Relaxed surfaces of V13S24 (P-31m)

Miller indices refer to the conventional cell with roughly a = 11.5 Å, c = 5.8 Å. A slab's termination, or an adsorbate's site, needn't be the most stable one. Unless it was free, the lattice is the bulk crystal's, which may come from another functional.

A (11-21) slab (72 S and 39 V atoms, net moment 51 μB), relaxed in r2SCAN with the first 37 atoms held:
111
Lattice="12.9006 0 0 -2.5377 12.6486 0 0 0 25.4463" pbc="T T F"
S 2.343 0.223 11.431
S -0.242 2.341 11.431
S 10.097 4.493 11.384
S 7.545 6.563 11.368
S 4.95 8.688 11.368
S 2.419 10.783 11.384
V 0 0 11.718
V 10.154 2.251 11.718
V 7.755 4.216 11.718
V 5.181 6.324 11.718
V 2.608 8.432 11.718
V 0.209 10.398 11.718
S 10.605 10.307 12.004
S 8.02 12.426 12.004
S 7.944 1.866 12.051
S 5.412 3.96 12.067
S 2.818 6.086 12.067
S 0.266 8.156 12.051
S 4.956 0.78 13.445
S -0.21 5.013 13.445
S 2.328 2.841 13.485
S 10.083 7.056 13.483
S 7.512 9.169 13.465
S 4.935 11.273 13.483
V 7.755 6.663 13.623
V 5.007 8.914 13.623
V 10.328 4.732 13.762
V 2.608 11.057 13.762
V 9.059 11.057 13.762
V 2.747 0.551 13.9
V 0 2.802 13.9
S 10.573 2.409 14.04
S 5.427 6.623 14.038
S 0.282 10.84 14.04
S 0.242 0.296 14.058
S 7.964 4.452 14.078
S 2.798 8.684 14.078
S 7.503 1.272 7.348
S -0.229 7.607 7.348
S 10.066 9.63 7.304
S 7.461 11.763 7.304
S 4.94 3.277 7.372
S 2.241 5.488 7.372
S 8.155 7.303 7.499
S 5.556 9.432 7.499
S 10.645 5.102 7.609
S 2.908 11.44 7.609
S 2.867 1.001 7.832
S 0.418 3.008 7.832
V 10.452 7.339 7.926
V 7.746 9.455 7.923
V 5.139 11.691 7.926
V 5.286 0.997 8.032
V 2.721 3.321 7.989
V -0.062 5.379 8.032
S 10.135 12.37 9.311
S 10.14 1.864 9.359
S 7.569 3.933 9.356
S 4.942 6.032 9.361
S 2.367 8.194 9.356
S -0.167 10.308 9.359
V 10.411 9.992 9.621
V 7.748 12.173 9.621
V 1.299 1.586 9.651
V 7.902 1.596 9.716
V 0.01 8.062 9.716
V 5.321 3.76 9.805
V 2.64 5.957 9.805
S 5.463 1.325 10.15
S 0.224 5.617 10.15
S 10.561 7.649 10.089
S 8.004 9.77 10.052
S 5.422 11.859 10.089
S 2.858 3.489 10.159
S 7.508 1.316 15.432
S 4.961 3.401 15.424
S 2.358 5.533 15.424
S -0.187 7.62 15.432
S 10.148 9.699 15.508
S 7.513 11.858 15.508
V 5.148 0.975 15.793
V 2.527 3.084 15.754
V -0.057 5.239 15.793
V 10.442 7.151 15.845
V 4.957 11.645 15.845
V 7.784 9.501 15.855
S 7.998 7.081 16.047
S 5.369 9.235 16.047
S 2.805 0.786 16.19
S 0.219 2.905 16.19
S 10.544 4.916 16.167
S 2.746 11.305 16.167
V 6.328 7.723 17.498
V 7.638 1.581 17.621
V 5.252 3.571 17.561
V 2.468 5.852 17.561
V 0.047 7.8 17.621
V 10.287 9.848 17.748
V 7.632 12.024 17.748
S 7.473 3.803 17.976
S 4.877 5.953 18.018
S 2.259 8.076 17.976
S 9.908 1.566 18.096
S 2.942 3.591 18.142
S -0.414 10.023 18.096
S 5.387 1.357 18.182
S 0.271 5.549 18.182
S 10.631 7.578 18.212
S 7.805 9.526 18.235
S 5.339 11.914 18.212
S 9.729 11.875 18.586

A (0001) slab (96 S and 52 V atoms, net moment 60.9 μB), relaxed in r2SCAN with the first 50 atoms held:
148
Lattice="11.5228 0 0 0 19.9581 0 0 0 26.1618" pbc="T T F"
S 3.842 0 11.542
S 9.602 3.328 11.542
S 3.84 6.651 11.542
S 9.604 9.979 11.542
S 3.84 13.307 11.542
S 9.602 16.631 11.542
S 9.593 0 11.558
S 0.965 1.671 11.558
S 6.699 1.677 11.621
S 3.864 3.339 11.621
S 0.96 5.016 11.621
S 6.721 4.963 11.621
S 9.626 6.64 11.621
S 0.937 8.302 11.621
S 6.726 8.308 11.558
S 3.832 9.979 11.558
S 0.937 11.656 11.621
S 6.726 11.65 11.558
S 9.626 13.318 11.621
S 0.96 14.942 11.621
S 6.721 14.995 11.621
S 3.864 16.619 11.621
S 0.965 18.287 11.558
S 6.699 18.281 11.621
V 0 0 13.081
V 5.761 9.979 13.081
S 4.824 1.677 14.541
S 7.659 3.339 14.541
S 4.802 4.963 14.541
S 10.563 5.016 14.541
S 1.897 6.64 14.541
S 10.586 8.302 14.541
S 10.586 11.656 14.541
S 1.897 13.318 14.541
S 10.563 14.942 14.541
S 4.802 14.995 14.541
S 7.659 16.619 14.541
S 4.824 18.281 14.541
S 1.93 0 14.604
S 7.68 0 14.62
S 10.558 1.671 14.604
S 1.921 3.328 14.62
S 7.683 6.651 14.62
S 4.797 8.308 14.604
S 1.919 9.979 14.62
S 7.691 9.979 14.604
S 4.797 11.65 14.604
S 7.683 13.307 14.62
S 1.921 16.631 14.62
S 10.558 18.287 14.604
V 0.023 0 7.679
S 4.837 1.702 8.74
S 7.658 3.33 8.701
S 4.785 4.954 8.716
S 1.891 6.652 8.726
S 10.566 8.327 8.741
S 7.776 9.979 8.743
S 10.566 11.631 8.741
S 1.891 13.306 8.726
S 4.785 15.004 8.716
S 7.658 16.628 8.701
S 4.837 18.256 8.74
S 2.022 0 8.779
S 7.678 0 8.814
S 10.527 1.724 8.776
S 1.914 3.327 8.811
S 10.55 5.046 8.755
S 7.673 6.665 8.847
S 1.948 9.979 8.824
S 7.673 13.293 8.847
S 10.55 14.912 8.755
S 1.914 16.632 8.811
S 10.527 18.234 8.776
S 4.801 8.304 8.877
S 4.801 11.655 8.877
V 6.007 9.979 10.024
V 5.671 6.462 10.121
V 5.671 13.496 10.121
V 0.03 0 10.207
V 5.729 0 10.159
V 3.111 1.802 10.199
V 8.437 1.757 10.217
V 5.843 3.374 10.184
V 11.519 3.6 10.186
V 8.58 4.918 10.172
V 2.84 4.984 10.163
V 11.511 6.776 10.169
V 2.76 8.193 10.172
V 0.039 9.979 10.186
V 2.76 11.765 10.172
V 11.511 13.183 10.169
V 2.84 14.974 10.163
V 8.58 15.04 10.172
V 11.519 16.359 10.186
V 5.843 16.584 10.184
V 3.111 18.156 10.199
V 8.437 18.201 10.217
V 8.784 8.218 10.253
V 8.784 11.74 10.253
V 8.501 1.761 15.908
V 8.847 8.222 15.944
V 8.847 11.736 15.944
V 8.501 18.197 15.908
V 5.723 0 15.976
V 3.002 1.786 15.99
V 5.773 3.203 15.993
V 0.09 3.517 16.041
V 2.921 4.995 15.998
V 8.704 5.061 15.99
V 5.765 6.379 15.976
V 11.441 6.605 15.978
V 2.651 8.177 15.963
V 0.032 9.979 16.003
V 5.731 9.979 15.954
V 2.651 11.781 15.963
V 11.441 13.354 15.978
V 5.765 13.579 15.976
V 8.704 14.897 15.99
V 2.921 14.963 15.998
V 0.09 16.441 16.041
V 5.773 16.755 15.993
V 3.002 18.172 15.99
V 11.277 0 16.138
S 3.813 0 17.338
S 0.96 1.675 17.284
S 9.612 3.314 17.314
S 9.606 9.979 17.348
S 9.612 16.644 17.314
S 0.96 18.283 17.284
S 9.508 0 17.418
S 6.718 1.652 17.421
S 3.87 3.327 17.436
S 6.735 4.933 17.406
S 0.977 5.025 17.446
S 3.847 6.652 17.351
S 0.925 8.277 17.422
S 6.757 8.255 17.386
S 3.739 9.979 17.383
S 0.925 11.681 17.422
S 6.757 11.703 17.386
S 3.847 13.306 17.351
S 0.977 14.933 17.446
S 6.735 15.026 17.406
S 3.87 16.632 17.436
S 6.718 18.306 17.421
S 9.626 6.649 17.461
S 9.626 13.309 17.461
V 5.738 9.979 18.482

A (11-20) slab (48 S and 26 V atoms, net moment 34 μB), relaxed in r2SCAN with the first 25 atoms held:
74
Lattice="5.8009 0 0 0 19.9581 0 0 0 25.1506" pbc="T T F"
V 0 0 11.144
V 0 3.326 11.144
V 0 6.428 11.144
V 0 9.979 11.144
V 2.9 9.979 11.144
V 0 13.53 11.144
V 0 16.632 11.144
S 1.44 1.677 12.082
S 1.44 4.963 12.104
S 1.378 8.308 12.109
S 1.378 11.65 12.109
S 1.44 14.995 12.104
S 1.44 18.281 12.082
S 4.361 3.339 13.041
S 4.361 16.619 13.041
S 4.44 0 13.063
S 4.44 6.651 13.065
S 4.423 9.979 13.074
S 4.44 13.307 13.065
V 0 1.776 13.83
V 0 18.182 13.83
V 0 4.99 14.025
V 0 14.969 14.025
V 0 8.203 14.22
V 0 11.755 14.22
S 4.833 3.305 7.029
S 5.199 9.979 6.98
S 4.833 16.653 7.029
S 5.038 0 7.079
S 4.877 6.636 7.071
S 4.877 13.322 7.071
V 5.632 1.744 8.429
V 5.638 4.919 8.43
V 5.652 8.261 8.39
V 5.652 11.697 8.39
V 5.638 15.039 8.43
V 5.632 18.214 8.429
S 1.335 0 9.175
S 1.383 3.304 9.165
S 1.344 6.598 9.153
S 1.431 9.979 9.194
S 1.344 13.36 9.153
S 1.383 16.654 9.165
S 4.318 1.652 10.171
S 4.278 4.933 10.177
S 4.315 8.264 10.186
S 4.315 11.694 10.186
S 4.278 15.025 10.177
S 4.318 18.306 10.171
S 1.442 0 14.838
S 1.49 3.35 14.92
S 1.49 16.608 14.92
S 1.528 6.636 15.008
S 1.461 9.979 15.041
S 1.528 13.322 15.008
S 4.437 4.998 16.016
S 4.437 14.96 16.016
S 4.431 1.699 16.132
S 4.447 8.297 16.092
S 4.447 11.662 16.092
S 4.431 18.259 16.132
V 0.143 0 16.631
V 0.244 3.488 16.73
V 0.244 16.47 16.73
V 2.808 0 16.789
V 0.177 6.555 16.751
V 0.214 9.979 16.834
V 0.177 13.403 16.751
S 1.299 1.586 17.858
S 1.299 18.372 17.858
S 1.177 4.975 18.076
S 1.177 14.984 18.076
S 0.852 8.29 18.151
S 0.852 11.668 18.151

A (21-31) slab (96 S and 52 V atoms, net moment 68 μB), relaxed in r2SCAN with the first 55 atoms held:
148
Lattice="12.9006 0 0 -0.0708 16.3515 0 0 0 27.2351" pbc="T T F"
V 5.285 12.259 11.391
S 4.956 1.723 11.513
S 2.804 4.433 11.502
S 2.78 12.546 11.48
S 4.866 9.937 11.561
V 2.747 2.179 11.74
S 0.242 2.338 11.994
V 2.538 10.08 11.953
S 0.21 10.495 11.991
S 2.328 7.825 12.065
S 2.272 16.064 12.081
V 0 0 12.302
V -0.035 8.176 12.302
S 10.557 0.287 12.524
S 10.502 8.527 12.539
S 12.62 5.857 12.614
S 12.588 14.013 12.61
V 10.292 6.272 12.651
V 10.083 14.172 12.865
S 7.964 6.414 13.043
S 10.05 3.806 13.125
S 10.026 11.918 13.102
S 7.873 14.629 13.092
V 7.545 4.093 13.214
V 7.684 12.269 13.356
S 5.336 4.429 13.597
S 7.474 9.91 13.604
S 5.342 12.604 13.631
S 7.472 1.773 13.668
V 5.146 2.052 13.883
V 11.596 2.052 13.883
V 5.111 10.228 13.883
S 2.82 2.332 14.099
S 4.88 7.852 14.136
S 2.747 10.546 14.162
S 4.886 16.028 14.169
V 2.538 8.187 14.41
V 2.747 0.012 14.553
S 0.242 0.299 14.642
S 2.348 5.827 14.675
S 0.196 8.538 14.664
S 2.257 14.042 14.724
V 0.139 6.284 14.902
V 12.83 14.184 15.116
S 12.635 3.817 15.243
S 10.535 6.443 15.156
S 12.62 11.929 15.228
S 10.502 14.599 15.153
V 10.292 4.105 15.464
V 10.257 12.28 15.464
S 7.949 4.392 15.686
S 7.894 12.631 15.701
S 10.05 1.766 15.772
S 10.012 9.961 15.776
V 7.684 10.376 15.813
S 12.272 2.042 7.109
S 12.112 10.319 7.129
S 8.326 2.003 7.222
S 8.201 10.243 7.233
S 5.506 8.197 7.803
V 10.344 1.589 7.876
S 10.091 7.634 7.903
V 10.22 9.818 7.879
S 10.069 15.754 7.887
S 5.544 0.178 8.022
S 7.406 5.848 8.346
V 7.741 16.257 8.337
S 2.93 6.263 8.388
V 7.822 8.147 8.355
S 7.483 13.979 8.351
S 2.899 14.447 8.704
S 4.939 11.997 8.777
S 4.941 3.767 8.858
V 5.089 6.045 8.901
V 5.293 14.514 8.878
S 0.341 4.539 9.156
V 4.61 9.746 9.232
S 2.326 9.928 9.221
S 0.386 12.527 9.227
S 2.306 1.9 9.311
V 2.681 4.18 9.324
V 2.645 12.258 9.328
V 0.035 2.44 9.488
V 12.691 10.175 9.699
S 10.572 2.275 9.922
S 12.698 7.869 9.905
S 12.686 16.095 9.937
S 10.41 10.503 9.972
V 10.25 16.223 10.216
V 10.423 8.116 10.259
S 10.1 5.775 10.435
S 8.002 0.342 10.491
S 7.93 8.485 10.484
S 10.102 13.907 10.512
V 1.212 14.332 10.692
V 7.851 14.319 10.731
V 7.767 6.066 10.79
S 7.49 3.733 10.952
S 5.343 6.463 11.018
S 7.514 11.972 10.997
S 5.412 14.661 11.039
V 5.15 4.04 11.243
V 7.515 2.042 16.06
S 7.427 7.895 16.145
S 5.351 10.53 16.186
S 5.302 2.424 16.253
S 7.408 16.02 16.251
V 4.958 8.192 16.393
V 5.107 0.076 16.5
S 4.829 5.844 16.712
S 2.695 8.64 16.736
S 2.761 0.468 16.781
S 4.831 14.047 16.812
V 2.454 6.367 16.883
V 2.396 14.511 16.92
V 8.985 6.151 17.072
S 0.161 6.388 17.241
S 2.268 3.901 17.276
S 2.248 12.086 17.313
S 0.071 14.593 17.358
V 12.683 12.165 17.562
V 12.74 3.99 17.68
V 10.284 10.265 17.895
S 10.422 12.566 17.905
V 10.289 2.033 17.955
S 10.434 4.4 17.961
S 12.423 1.736 18.226
S 12.43 9.923 18.165
V 7.526 8.256 18.305
S 7.903 2.306 18.402
S 7.927 10.512 18.378
V 7.503 16.309 18.433
S 9.796 7.977 18.581
S 9.801 0.023 18.917
S 5.339 0.442 18.891
V 5.124 6.228 18.866
S 5.311 8.529 18.874
V 5.033 14.505 18.932
S 7.427 6.026 19.021
V 2.542 4.583 19.307
S 2.735 6.744 19.272
S 2.676 14.982 19.314
V 2.469 12.804 19.354
S 7.223 14.309 19.447
S 4.584 4.171 19.945
S 4.48 12.391 20.019
S 0.659 4.098 20.128
S 0.592 12.293 20.142

A (11-20) slab (48 S and 26 V atoms, net moment 34 μB), relaxed in r2SCAN with the first 31 atoms held:
74
Lattice="5.8009 0 0 0 19.9581 0 0 0 26.1155" pbc="T T F"
V 0 0 11.144
V 0 3.326 11.144
V 0 6.428 11.144
V 0 9.979 11.144
V 2.9 9.979 11.144
V 0 13.53 11.144
V 0 16.632 11.144
S 1.44 1.677 12.082
S 1.44 4.963 12.104
S 1.378 8.308 12.109
S 1.378 11.65 12.109
S 1.44 14.995 12.104
S 1.44 18.281 12.082
S 4.361 3.339 13.041
S 4.361 16.619 13.041
S 4.44 0 13.063
S 4.44 6.651 13.065
S 4.423 9.979 13.074
S 4.44 13.307 13.065
V 0 1.776 13.83
V 0 18.182 13.83
V 0 4.99 14.025
V 0 14.969 14.025
V 0 8.203 14.22
V 0 11.755 14.22
S 1.378 0 14.976
S 1.361 3.328 14.985
S 1.44 6.64 15.009
S 1.361 9.979 14.987
S 1.44 13.318 15.009
S 1.361 16.631 14.985
S 4.812 3.257 7.034
S 4.87 6.666 7.022
S 5.155 9.979 6.978
S 4.87 13.292 7.022
S 4.812 16.701 7.034
V 5.664 5.058 8.397
V 5.656 8.285 8.405
V 5.656 11.673 8.405
V 5.664 14.9 8.397
S 1.006 0 8.463
V 0 2.035 8.48
V 0 17.923 8.48
S 1.468 3.458 9.209
S 1.366 6.656 9.158
S 1.424 9.979 9.181
S 1.366 13.302 9.158
S 1.468 16.5 9.209
S 4.379 1.681 10.104
S 4.379 18.277 10.104
S 4.295 4.967 10.152
S 4.31 8.267 10.19
S 4.31 11.692 10.19
S 4.295 14.991 10.152
S 4.332 1.711 16.033
S 4.348 5.013 15.988
S 4.371 8.297 16.048
S 4.371 11.662 16.048
S 4.348 14.945 15.988
S 4.332 18.247 16.033
V 0.031 0 16.776
V 0.09 3.471 16.764
V 0.081 6.568 16.767
V 0.112 9.979 16.806
V 0.081 13.39 16.767
V 0.09 16.487 16.764
V 2.907 0 17.225
S 1.21 1.618 17.924
S 1.21 18.34 17.924
S 0.987 4.98 18.133
S 0.987 14.978 18.133
S 0.745 8.301 18.155
S 0.745 11.657 18.155
S 4.21 0 18.846

A (10-11) slab (72 S and 39 V atoms, net moment 51 μB), relaxed in r2SCAN with the first 64 atoms held:
111
Lattice="11.5228 0 0 5.7614 11.5426 0 0 0 32.0954" pbc="T T F"
V 11.523 1.458 11.875
V 8.642 7.229 11.875
V 14.404 7.229 11.875
S 15.363 9.35 12.217
S 4.824 3.641 12.295
S 9.626 9.379 12.291
S 10.558 3.668 12.352
V 11.523 5.986 12.598
V 5.761 5.791 12.711
S 6.721 7.93 13.134
S 12.483 7.976 13.107
S 1.93 2.223 13.192
S 7.68 2.231 13.206
V 3.076 4.45 13.49
V 8.447 4.45 13.49
S 3.864 6.526 13.95
S 9.602 6.476 13.887
S 4.824 0.742 13.981
S 10.558 0.778 14.032
V 5.761 2.915 14.383
V 11.523 2.915 14.383
S 12.488 5.053 14.734
S 6.699 5.089 14.785
S 13.42 10.847 14.816
S 7.683 10.897 14.878
V 3.076 1.38 15.275
V 8.447 1.38 15.275
S 3.842 3.599 15.56
S 9.593 3.608 15.574
S 10.563 9.444 15.632
S 4.802 9.397 15.659
V 5.761 0.04 16.055
V 5.761 11.388 16.168
S 12.488 2.163 16.414
S 6.699 2.189 16.471
S 7.659 7.994 16.475
S 13.444 8.023 16.549
V 11.523 4.373 16.89
V 8.642 10.144 16.89
V 14.404 10.144 16.89
S 9.602 0.723 17.232
S 3.864 0.752 17.306
S 4.824 6.557 17.31
S 10.558 6.583 17.367
V 11.523 8.901 17.613
V 5.761 8.706 17.726
S 6.721 10.845 18.149
S 12.483 10.891 18.122
S 7.68 5.147 18.221
S 13.453 5.138 18.207
V 8.447 7.366 18.506
V 14.598 7.366 18.506
S 9.602 9.391 18.902
S 4.824 3.657 18.996
S 10.558 3.693 19.047
S 15.387 9.441 18.965
V 5.761 5.831 19.398
V 11.523 5.831 19.398
S 12.488 7.968 19.749
S 7.659 2.22 19.831
S 6.699 8.004 19.8
S 1.921 2.27 19.894
V 3.076 4.295 20.29
V 8.447 4.295 20.29
S 4.659 1.367 7.806
S 7.72 10.742 8.218
S 13.361 11.254 8.277
S 10.605 9.349 8.934
V 2.893 1.016 8.98
S 4.807 9.408 8.962
V 11.492 11.353 9.348
S 1.047 2.078 9.619
V 5.812 11.311 9.559
S 7.671 7.912 9.846
S 13.494 7.988 9.761
V 14.33 10.108 10.189
V 8.769 9.905 10.323
S 9.755 0.813 10.36
S 4.786 6.468 10.635
S 10.597 6.56 10.608
S 3.891 0.567 10.819
V 11.656 8.662 11.025
V 5.719 8.47 11.151
S 12.478 10.899 11.388
S 7.662 5.066 11.45
S 13.446 5.111 11.526
S 6.733 10.713 11.495
S 4.803 0.86 20.597
S 3.844 6.518 20.581
S 9.527 6.535 20.592
S 10.619 0.695 20.716
V 5.783 3.068 21.029
V 11.478 2.838 21.168
S 7.659 10.984 21.363
S 6.708 5.133 21.525
S 12.429 5.196 21.526
V 11.353 7.377 21.661
S 13.369 10.794 21.744
V 8.751 1.488 21.893
V 2.822 1.651 21.855
S 9.552 3.59 22.335
V 5.818 0.208 22.404
S 3.875 3.697 22.352
V 11.559 0.274 22.792
S 10.588 9.349 22.805
S 6.727 2.107 23.122
S 12.482 2.256 23.243
V 8.641 10.47 23.207
S 9.71 0.342 23.857
S 3.931 0.737 23.871
S 6.893 10.369 24.439

A (21-31) slab (96 S and 52 V atoms, net moment 68 μB), relaxed in r2SCAN with the first 56 atoms held:
148
Lattice="12.9006 0 0 -0.0708 16.3515 0 0 0 27.7147" pbc="T T F"
S 2.328 7.825 11.534
S 2.272 16.064 11.549
V 0 0 11.771
V -0.035 8.176 11.771
S 10.557 0.287 11.992
S 10.502 8.527 12.008
S 12.62 5.857 12.082
V 10.292 6.272 12.12
S 12.588 14.013 12.079
V 10.083 14.172 12.333
S 7.964 6.414 12.512
S 10.05 3.806 12.593
S 10.026 11.918 12.571
S 7.873 14.629 12.56
V 7.545 4.093 12.682
V 7.684 12.269 12.825
S 7.472 1.773 13.137
S 5.336 4.429 13.066
S 7.474 9.91 13.073
S 5.342 12.604 13.1
V 5.146 2.052 13.352
V 11.596 2.052 13.352
V 5.111 10.228 13.352
S 2.82 2.332 13.567
S 4.88 7.852 13.604
S 2.747 10.546 13.631
S 4.886 16.028 13.638
V 2.538 8.187 13.879
V 2.747 0.012 14.021
S 0.242 0.299 14.111
S 2.348 5.827 14.143
S 0.196 8.538 14.133
S 2.257 14.042 14.192
V 0.139 6.284 14.37
S 10.535 6.443 14.625
V 12.83 14.184 14.584
S 10.502 14.599 14.622
S 12.635 3.817 14.712
S 12.62 11.929 14.696
V 10.292 4.105 14.933
V 10.257 12.28 14.933
S 10.05 1.766 15.241
S 7.949 4.392 15.154
S 10.012 9.961 15.244
S 7.894 12.631 15.17
V 7.684 10.376 15.282
V 7.545 1.925 15.496
S 5.336 2.382 15.723
S 5.356 10.519 15.674
S 7.417 16.023 15.733
S 7.441 7.911 15.755
V 4.937 8.197 15.844
V 5.146 0.022 15.987
S 2.727 8.533 16.228
S 4.866 14.014 16.235
S 2.804 0.358 16.262
S 9.512 16.308 7.094
S 5.583 16.299 7.286
S 7.046 6.137 7.555
S 3.171 6.067 7.752
V 7.629 15.876 7.906
S 7.449 13.705 7.971
S 2.787 14.365 8.234
S 0.488 4.208 8.329
S 4.983 3.474 8.429
V 5.198 5.652 8.386
S 4.824 11.96 8.404
V 5.155 14.272 8.447
S 0.288 12.528 8.745
V 2.647 3.956 8.827
S 2.429 1.68 8.864
S 2.246 9.882 8.913
S 10.742 10.285 8.902
S 10.902 2.206 8.954
V 2.562 12.15 8.973
V 0.174 2.205 9.33
S 12.681 16.117 9.339
S 12.626 7.968 9.411
V 0.032 10.305 9.474
V 10.347 0.04 9.643
S 8.088 8.483 9.568
S 10.148 5.913 9.776
V 10.246 8.236 9.838
S 7.975 0.239 9.951
S 10.092 13.996 9.956
V 7.878 6.252 10.241
V 1.224 14.342 10.163
V 7.838 14.157 10.326
S 7.548 3.826 10.412
S 5.428 6.367 10.43
S 7.485 11.863 10.504
S 5.362 14.603 10.561
V 5.193 3.946 10.811
V 5.196 12.189 10.862
S 5.021 1.633 11.004
S 2.823 4.424 10.97
S 4.858 9.883 11.017
S 2.751 12.565 11.116
V 2.787 2.077 11.215
V 2.543 10.095 11.419
S 0.28 2.458 11.534
S 0.156 10.566 11.631
S 4.828 5.807 16.201
V 8.941 6.109 16.455
V 2.43 6.177 16.491
V 2.451 14.363 16.457
S 0.152 6.569 16.713
S 2.307 3.796 16.764
S 2.3 11.926 16.772
S 0.153 14.674 16.827
V -0.018 4.268 17.014
V 12.817 12.317 17.031
S 10.492 12.745 17.239
S 12.637 1.861 17.326
S 10.436 4.393 17.291
S 12.634 9.95 17.383
V 10.349 10.499 17.515
S 7.891 10.566 17.699
V 10.275 1.696 17.754
S 7.987 2.191 17.923
S 10.065 8.018 17.936
V 7.539 16.252 17.917
S 9.902 15.956 18.095
V 7.686 8.114 18.199
S 5.361 0.289 18.39
S 7.402 5.888 18.414
V 4.959 5.996 18.376
S 5.289 8.447 18.386
V 5.16 14.347 18.361
S 7.354 14.178 18.838
V 2.508 4.238 18.914
S 2.75 6.52 18.874
V 2.398 12.188 18.935
S 2.861 14.507 18.92
S 4.752 3.988 19.287
S 0.172 4.751 19.344
V 6.294 10.334 19.307
V 12.857 2.565 19.367
S 4.799 12.15 19.391
S 0.197 12.691 19.426
V 12.794 10.397 19.57
S 10.474 11.038 19.852
S 1.97 2.152 20.036
V 10.113 8.883 19.989
S 2.086 10.207 20.031
S 10.925 2.118 20.13
S 7.851 8.906 20.504
S 12.103 8.503 20.811

A (0001) slab (48 S and 26 V atoms, net moment 31.1 μB), relaxed in r2SCAN with the first 37 atoms held:
74
Lattice="11.5228 0 0 -5.7614 9.9791 0 0 0 24.7014" pbc="T T F"
S 3.842 0 10.081
S 9.593 0 10.098
S 0.965 1.671 10.098
S -1.921 3.328 10.081
S 3.84 6.651 10.081
S -4.797 8.308 10.098
S 6.699 1.677 10.16
S 3.864 3.339 10.16
S 0.96 5.016 10.16
S 6.721 4.963 10.16
S -1.897 6.64 10.16
S 0.937 8.302 10.16
V 0 0 11.621
S 1.93 0 13.143
S -0.965 1.671 13.143
S 4.824 1.677 13.081
S 7.659 3.339 13.081
S -0.96 5.016 13.081
S 4.802 4.963 13.081
S 1.897 6.64 13.081
S -0.937 8.302 13.081
S 4.797 8.308 13.143
S 7.68 0 13.16
S 1.921 3.328 13.16
S -3.84 6.651 13.16
V 0 0 14.521
V 5.761 0 14.521
V 3.076 1.776 14.521
V 8.447 1.776 14.521
V 5.761 3.326 14.521
V 0 3.551 14.521
V -2.881 4.99 14.521
V 2.881 4.99 14.521
V 5.761 6.428 14.521
V 0 6.653 14.521
V -2.686 8.203 14.521
V 2.686 8.203 14.521
S 4.832 1.673 7.274
S 7.658 3.348 7.274
S -0.967 5.021 7.274
S 4.794 4.958 7.274
S 1.896 6.631 7.274
S -0.929 8.306 7.274
S 1.96 0 7.394
S 7.707 0 7.368
S -0.98 1.698 7.394
S 1.908 3.305 7.368
S -3.853 6.674 7.368
S 4.781 8.281 7.394
V 0 0 8.637
V 5.771 0 8.722
V 3.069 1.731 8.708
V 8.489 1.793 8.708
V 5.761 3.326 8.739
V -0.035 3.524 8.708
V -2.885 4.998 8.722
V 2.876 4.981 8.722
V 5.726 6.455 8.708
V 0 6.653 8.739
V -2.692 8.248 8.708
V 2.727 8.186 8.708
S 3.846 0 15.897
S 9.534 0 15.931
S 0.995 1.723 15.931
S -1.923 3.331 15.897
S 3.838 6.648 15.897
S -4.767 8.256 15.931
S 6.694 1.681 15.973
S 3.87 3.342 15.973
S 0.959 5.023 15.973
S 6.72 4.956 15.973
S -1.891 6.637 15.973
S 0.932 8.298 15.973
V 0 0 17.065
